Relaxed structures: Pd(111) on ZrO2(110) (polar orthorhombic hafnia structure)

The metal film is strained to fit the substrate, and the learned potential PET-MAD placed it. DFT then relaxed the substrate's upper half and the film's two nearest planes, with the rest of the film rigid.

The substrate's slab alone (48 O and 24 Zr atoms), relaxed in r2SCAN+rVV10:
72
Lattice="-7.3076 0 0 0 -10.1686 0 0 0 29.3012" pbc="T T F"
O -2.486 -8.962 5.5
O -6.895 -6.737 5.522
O -2.486 -3.877 5.5
O -6.895 -1.652 5.522
O -2.376 -6.33 5.686
O -2.376 -1.245 5.686
Zr -4.077 -10.152 5.941
Zr -4.077 -5.068 5.941
O -5.995 -9.323 6.035
Zr -0.707 -5.159 5.969
O -5.995 -4.239 6.035
Zr -0.707 -0.075 5.969
O -4.48 -6.889 6.818
O -4.48 -1.805 6.818
Zr -6.332 -7.603 7.267
Zr -2.503 -7.635 7.251
Zr -2.503 -2.55 7.251
Zr -6.332 -2.519 7.267
O -0.806 -8.898 7.598
O -0.806 -3.813 7.598
O -3.681 -9.427 7.717
O -0.748 -6.336 7.718
O -3.681 -4.342 7.717
O -0.748 -1.252 7.718
O -5.965 -8.905 9.092
O -3.103 -6.914 9.13
O -5.965 -3.821 9.092
O -3.103 -1.829 9.13
O -5.863 -6.356 9.201
O -5.863 -1.271 9.201
Zr -0.378 -10.147 9.422
Zr -0.378 -5.062 9.422
Zr -4.197 -5.102 9.591
Zr -4.197 -0.018 9.591
O -2.206 -9.458 10.001
O -2.206 -4.373 10.001
O -0.691 -6.916 10.467
O -0.691 -1.832 10.467
Zr -6.017 -7.644 10.867
Zr -6.017 -2.56 10.867
Zr -2.528 -7.603 11.035
Zr -2.528 -2.519 11.035
O -7.113 -9.456 11.326
O -4.352 -8.897 11.256
O -7.113 -4.372 11.326
O -4.352 -3.813 11.256
O -4.25 -6.362 11.364
O -4.25 -1.278 11.364
O -2.158 -8.876 12.739
O -6.529 -6.882 12.742
O -2.158 -3.792 12.739
O -6.529 -1.798 12.742
O -2.101 -6.353 12.859
O -2.101 -1.269 12.859
Zr -3.882 -10.143 13.191
Zr -3.882 -5.059 13.191
Zr -0.403 -5.091 13.206
Zr -0.403 -0.007 13.206
O -5.734 -9.429 13.638
O -5.734 -4.345 13.638
O -4.218 -6.777 14.424
O -4.218 -1.693 14.424
Zr -2.199 -7.699 14.488
Zr -6.135 -7.609 14.518
Zr -2.199 -2.615 14.488
Zr -6.135 -2.525 14.518
O -0.53 -8.87 14.771
O -0.53 -3.786 14.771
O -3.321 -9.275 14.935
O -3.321 -4.191 14.935
O -0.42 -6.418 14.958
O -0.42 -1.333 14.958

The strained film alone (44 Pd atoms), relaxed in r2SCAN+rVV10:
44
Lattice="-7.3076 0 0 0 -10.1686 0 0 0 29.3012" pbc="T T F"
Pd -1.72 -9.954 17.222
Pd -6.37 -9.029 17.222
Pd -3.713 -8.105 17.222
Pd -1.055 -7.18 17.222
Pd -5.706 -6.256 17.222
Pd -3.048 -5.332 17.222
Pd -0.391 -4.407 17.222
Pd -5.042 -3.483 17.222
Pd -2.384 -2.558 17.222
Pd -7.034 -1.634 17.222
Pd -4.377 -0.71 17.222
Pd -3.341 -9.687 19.451
Pd -0.683 -8.763 19.451
Pd -5.334 -7.838 19.451
Pd -2.676 -6.914 19.451
Pd -0.019 -5.989 19.451
Pd -4.669 -5.065 19.451
Pd -2.012 -4.141 19.451
Pd -6.662 -3.216 19.451
Pd -4.005 -2.292 19.451
Pd -1.348 -1.367 19.451
Pd -5.998 -0.443 19.451
Pd -4.95 -9.412 21.646
Pd -2.292 -8.488 21.646
Pd -6.943 -7.563 21.646
Pd -4.285 -6.639 21.646
Pd -1.628 -5.715 21.646
Pd -6.278 -4.79 21.646
Pd -3.621 -3.866 21.646
Pd -0.964 -2.941 21.646
Pd -5.614 -2.017 21.646
Pd -2.957 -1.093 21.646
Pd -0.299 -0.168 21.646
Pd -1.849 -10.028 23.893
Pd -6.5 -9.104 23.893
Pd -3.842 -8.18 23.893
Pd -1.185 -7.255 23.893
Pd -5.835 -6.331 23.893
Pd -3.178 -5.406 23.893
Pd -0.521 -4.482 23.893
Pd -5.171 -3.558 23.893
Pd -2.514 -2.633 23.893
Pd -7.164 -1.709 23.893
Pd -4.507 -0.784 23.893
